Relaxed structures: Al0.4375Ga0.5625N/Al0.6875Ga0.3125N on AlN(10−10)

Each layer is strained to the substrate's lattice, and an alloy is one quasirandom cell.

A superlattice of the two layers (Al36Ga28N64), relaxed in r2SCAN:
128
Lattice="9.94 0 0 0 6.204 0 0 0 21.9334" pbc="T T T"
N 0.682 1.516 0.884
Al 3.707 1.55 0.916
N 5.583 1.589 0.875
Ga 8.684 1.555 0.913
N 5.654 4.615 0.876
Ga 8.668 4.646 0.919
N 0.664 4.687 0.93
Ga 3.725 4.653 0.923
Al 1.249 0.005 1.842
Ga 6.176 0.008 1.826
Al 6.184 3.093 1.828
N 3.123 0.035 1.867
N 8.095 0.004 1.862
Ga 1.24 3.098 1.85
N 3.165 3.067 1.877
N 8.064 3.094 1.898
N 5.579 3.105 3.608
N 0.707 6.168 3.643
N 0.614 3.141 3.684
Al 3.715 3.109 3.674
Al 8.683 3.105 3.669
Al 3.684 6.197 3.671
N 5.549 6.2 3.65
Ga 8.712 6.198 3.673
Ga 1.241 1.56 4.598
N 3.169 1.557 4.569
Ga 6.188 1.552 4.581
N 8.123 1.58 4.585
Al 1.251 4.647 4.598
N 3.132 4.647 4.609
N 8.108 4.62 4.592
Ga 6.18 4.651 4.594
N 5.642 1.517 6.435
Ga 8.68 1.544 6.432
N 0.673 1.582 6.445
Ga 3.716 1.552 6.431
N 0.694 4.621 6.398
Al 3.699 4.652 6.425
N 5.572 4.688 6.434
Ga 8.699 4.657 6.426
Al 1.252 3.107 7.355
N 3.122 3.136 7.38
Ga 6.178 3.111 7.368
N 8.097 3.107 7.369
Ga 1.243 6.201 7.372
N 3.164 6.17 7.39
Al 6.187 6.195 7.361
N 8.067 6.196 7.407
N 5.579 0.003 9.138
N 0.612 0.039 9.206
Al 3.715 0.008 9.186
Al 8.681 0.003 9.18
N 0.705 3.065 9.156
Al 3.683 3.095 9.183
N 5.549 3.099 9.192
Ga 8.71 3.096 9.184
Al 1.247 1.549 10.117
N 3.129 1.544 10.119
Ga 6.177 1.546 10.131
N 8.107 1.519 10.1
Ga 1.237 4.658 10.117
N 3.166 4.659 10.078
Ga 6.185 4.657 10.119
N 8.122 4.682 10.093
N 0.701 1.554 11.928
Al 3.691 1.553 11.935
Ga 8.694 1.553 11.934
Ga 3.708 4.651 11.938
Ga 8.676 4.652 11.939
N 5.572 1.553 11.981
N 0.68 4.652 11.973
N 5.641 4.652 11.982
Al 1.243 0.005 12.852
N 3.116 0.034 12.879
Al 6.163 0.009 12.874
N 8.032 0.007 12.85
Al 1.231 3.1 12.863
N 3.106 3.068 12.882
Al 6.176 3.094 12.875
N 8.054 3.096 12.894
N 0.608 3.142 14.641
N 0.667 6.168 14.638
Al 3.715 3.109 14.662
N 5.592 3.104 14.67
Al 8.663 3.107 14.665
Al 3.712 6.197 14.664
N 5.596 6.202 14.674
Ga 8.667 6.199 14.663
N 3.165 1.553 15.543
Ga 1.229 1.558 15.572
Al 6.172 1.554 15.576
N 8.057 1.585 15.561
Al 1.238 4.648 15.575
N 8.039 4.619 15.567
N 3.128 4.65 15.583
Al 6.159 4.651 15.585
Ga 3.715 1.548 17.398
N 5.653 1.548 17.389
Ga 8.666 1.55 17.394
N 0.673 1.553 17.426
N 0.689 4.653 17.381
Al 3.7 4.655 17.392
N 5.585 4.657 17.387
Ga 8.678 4.655 17.388
Al 1.241 3.107 18.305
N 3.119 3.137 18.333
Al 6.161 3.11 18.302
N 8.031 3.108 18.31
Al 1.228 6.201 18.31
N 3.108 6.169 18.337
Al 6.174 6.197 18.309
N 8.052 6.198 18.353
N 0.61 0.039 20.086
Al 3.716 0.007 20.118
N 5.594 0.002 20.108
Al 8.666 0.005 20.121
N 0.67 3.065 20.093
Al 3.714 3.095 20.12
N 5.597 3.1 20.103
Ga 8.67 3.096 20.119
Al 1.242 1.542 21.022
N 3.13 1.548 21.039
N 8.041 1.516 21.026
Al 6.164 1.552 21.018
Ga 1.234 4.663 21.021
N 3.168 4.655 21
Al 6.176 4.652 21.007
N 8.059 4.687 21.018
